Relaxed point defects in Ta4GaC3 (P63/mmc)

Each is one defect in a periodic cell, named by the atoms that it adds and removes. Nearby atoms may have rearranged, and its site needn't be the most stable one. Unless it was free, the lattice is the bulk crystal's, which may come from another functional.

One interstitial Cl atom (C42ClGa14Ta56), relaxed in r2SCAN with the lattice free:
113
Lattice="6.285 5.443 0 1.5712 -8.1644 0 0 0 -24.0133" pbc="T T T"
Ta 1.575 -6.348 -22.748
Ta 3.144 -3.63 -22.734
Ta 6.282 -3.63 -22.748
Ta 1.574 -0.912 -22.748
Ta 4.725 -0.914 -22.735
Ta 3.134 1.807 -22.735
Ta 6.286 1.824 -22.735
C 1.583 -4.537 -21.469
C 4.71 -4.528 -21.469
C 3.138 -1.825 -21.469
C 6.284 -1.818 -21.47
C 1.572 0.908 -21.47
C 4.715 0.906 -21.49
C 6.288 3.627 -21.47
Ta 0.001 -0.001 -20.378
Ta 3.157 -5.438 -20.256
Ta 1.571 -2.737 -20.256
Ta 4.703 -2.715 -20.256
Ta 3.154 0.002 -20.298
Ta 6.278 0.006 -20.298
Ta 4.712 2.709 -20.298
Ga 1.504 -5.634 -18.015
Ga 5.699 -4.047 -18.015
Ga 3.144 -3.63 -18.015
Ga 2.227 -1.208 -18.015
Ga 4.949 -0.887 -18.015
Cl 0.001 -0.001 -18.015
Ga 3.045 1.599 -18.015
Ga 6.15 2.005 -18.015
Ta 3.157 -5.438 -15.774
Ta 1.571 -2.737 -15.774
Ta 4.703 -2.715 -15.774
Ta 0.001 -0.001 -15.652
Ta 3.154 0.002 -15.732
Ta 6.278 0.006 -15.732
Ta 4.712 2.709 -15.732
C 1.583 -4.537 -14.561
C 4.71 -4.528 -14.561
C 3.138 -1.825 -14.561
C 6.284 -1.818 -14.56
C 1.572 0.908 -14.56
C 6.288 3.627 -14.56
C 4.715 0.906 -14.54
Ta 1.575 -6.348 -13.282
Ta 3.144 -3.63 -13.296
Ta 6.282 -3.63 -13.282
Ta 1.574 -0.912 -13.282
Ta 4.725 -0.914 -13.295
Ta 3.134 1.807 -13.295
Ta 6.286 1.824 -13.295
C 3.145 -5.442 -11.956
C 1.574 -2.725 -11.956
C 4.712 -2.723 -11.956
C 3.145 -0.001 -11.955
C 6.285 0 -11.955
C 4.715 2.719 -11.955
C 0.001 -0.001 -11.946
Ta 1.573 -4.539 -10.627
Ta 4.716 -4.536 -10.627
Ta 3.142 -1.815 -10.627
Ta 6.286 -1.819 -10.623
Ta 1.57 0.908 -10.623
Ta 4.715 0.906 -10.627
Ta 6.289 3.628 -10.623
C 1.57 -6.349 -9.358
C 3.144 -3.63 -9.36
C 6.285 -3.633 -9.358
C 1.576 -0.908 -9.358
C 4.715 -0.907 -9.358
C 3.145 1.812 -9.358
C 6.285 1.812 -9.358
Ta 3.144 -5.444 -8.173
Ta 1.573 -2.724 -8.173
Ta 4.714 -2.723 -8.173
Ta 0.001 -0.001 -8.176
Ta 3.142 -0.003 -8.173
Ta 6.288 -0.002 -8.173
Ta 4.715 2.722 -8.173
Ga 1.574 -4.535 -6.008
Ga 4.712 -4.537 -6.008
Ga 3.144 -1.818 -6.008
Ga 6.285 -1.82 -6.008
Ga 1.569 0.909 -6.008
Ga 4.715 0.906 -6.008
Ga 6.29 3.629 -6.008
Ta 3.144 -5.444 -3.844
Ta 1.573 -2.724 -3.844
Ta 4.714 -2.723 -3.844
Ta 0.001 -0.001 -3.841
Ta 3.142 -0.003 -3.844
Ta 6.288 -0.002 -3.844
Ta 4.715 2.722 -3.844
C 1.57 -6.349 -2.659
C 3.144 -3.63 -2.657
C 6.285 -3.633 -2.659
C 1.576 -0.908 -2.659
C 4.715 -0.907 -2.659
C 3.145 1.812 -2.659
C 6.285 1.812 -2.659
Ta 1.573 -4.539 -1.39
Ta 4.716 -4.536 -1.39
Ta 3.142 -1.815 -1.39
Ta 6.286 -1.819 -1.394
Ta 1.57 0.908 -1.394
Ta 4.715 0.906 -1.39
Ta 6.289 3.628 -1.394
C 3.145 -5.442 -0.061
C 1.574 -2.725 -0.061
C 4.712 -2.723 -0.061
C 0.001 -0.001 -0.07
C 3.145 -0.001 -0.062
C 6.285 0 -0.062
C 4.715 2.719 -0.062

One interstitial Al atom (AlC42Ga14Ta56), relaxed in r2SCAN with the lattice free:
113
Lattice="7.8552 -2.7179 0 1.5697 -8.1576 0 0 0 -23.9528" pbc="T T T"
Ta 6.33 -9.014 -22.667
Ta 1.628 -6.291 -22.651
Ta 4.779 -6.282 -22.655
Ta 7.904 -6.297 -22.668
Ta 3.201 -3.577 -22.662
Ta 6.35 -3.563 -22.659
Ta 1.634 -0.857 -22.655
C 7.916 -9.936 -21.387
C 3.207 -7.197 -21.394
C 6.313 -7.172 -21.403
C 1.635 -4.5 -21.396
C 4.77 -4.483 -21.383
C 7.922 -4.458 -21.403
C 3.187 -1.75 -21.391
Ta 7.88 -8.107 -20.263
Ta 1.637 -2.699 -20.251
Ta 4.799 -8.101 -20.211
Ta 6.377 -5.358 -20.207
Ta 4.755 -2.669 -20.207
Ta 1.643 -8.102 -20.147
Ta 3.201 -5.406 -20.147
Ga 6.209 -9.082 -17.965
Ga 3.412 -7.465 -17.965
Ga 7.523 -6.644 -17.965
Al 1.355 -5.994 -17.965
Ga 4.942 -5.53 -17.965
Ga 3.046 -3.441 -17.965
Ga 6.274 -3.211 -17.965
Ga 0.837 -1.589 -17.965
Ta 1.643 -8.102 -15.782
Ta 3.201 -5.406 -15.782
Ta 4.799 -8.101 -15.719
Ta 7.88 -8.107 -15.666
Ta 6.377 -5.358 -15.722
Ta 1.637 -2.699 -15.678
Ta 4.755 -2.669 -15.722
C 7.916 -9.936 -14.542
C 3.207 -7.197 -14.535
C 6.313 -7.172 -14.526
C 1.635 -4.5 -14.533
C 4.77 -4.483 -14.547
C 7.922 -4.458 -14.526
C 3.187 -1.75 -14.538
Ta 6.33 -9.014 -13.262
Ta 1.628 -6.291 -13.279
Ta 4.779 -6.282 -13.275
Ta 7.904 -6.297 -13.262
Ta 3.201 -3.577 -13.268
Ta 6.35 -3.563 -13.271
Ta 1.634 -0.857 -13.274
C 1.628 -8.105 -11.939
C 4.771 -8.101 -11.935
C 7.914 -8.107 -11.934
C 3.196 -5.385 -11.939
C 6.342 -5.383 -11.933
C 1.631 -2.667 -11.935
C 4.771 -2.667 -11.937
Ta 7.912 -9.917 -10.606
Ta 3.198 -7.2 -10.611
Ta 6.343 -7.197 -10.604
Ta 1.63 -4.478 -10.604
Ta 4.771 -4.481 -10.607
Ta 7.913 -4.48 -10.606
Ta 3.202 -1.759 -10.603
C 6.342 -9.011 -9.336
C 1.628 -6.292 -9.339
C 4.769 -6.291 -9.339
C 7.913 -6.292 -9.336
C 3.2 -3.573 -9.338
C 6.343 -3.571 -9.338
C 1.629 -0.853 -9.339
Ta 1.63 -8.104 -8.152
Ta 4.77 -8.102 -8.154
Ta 7.91 -8.104 -8.154
Ta 3.199 -5.387 -8.154
Ta 6.343 -5.383 -8.152
Ta 1.628 -2.665 -8.154
Ta 4.77 -2.667 -8.155
Ga 7.912 -9.921 -5.988
Ga 3.198 -7.2 -5.988
Ga 6.34 -7.198 -5.988
Ga 1.631 -4.478 -5.988
Ga 4.767 -4.481 -5.988
Ga 7.91 -4.477 -5.988
Ga 3.203 -1.755 -5.988
Ta 1.63 -8.104 -3.824
Ta 4.77 -8.102 -3.822
Ta 7.91 -8.104 -3.822
Ta 3.199 -5.387 -3.823
Ta 6.343 -5.383 -3.825
Ta 1.628 -2.665 -3.823
Ta 4.77 -2.667 -3.821
C 6.342 -9.011 -2.64
C 1.628 -6.292 -2.637
C 4.769 -6.291 -2.637
C 7.913 -6.292 -2.641
C 3.2 -3.573 -2.639
C 6.343 -3.571 -2.638
C 1.629 -0.853 -2.638
Ta 7.912 -9.917 -1.371
Ta 3.198 -7.2 -1.365
Ta 6.343 -7.197 -1.372
Ta 1.63 -4.478 -1.372
Ta 4.771 -4.481 -1.37
Ta 7.913 -4.48 -1.371
Ta 3.202 -1.759 -1.373
C 1.628 -8.105 -0.038
C 4.771 -8.101 -0.041
C 7.914 -8.107 -0.042
C 3.196 -5.385 -0.037
C 6.342 -5.383 -0.043
C 1.631 -2.667 -0.042
C 4.771 -2.667 -0.04
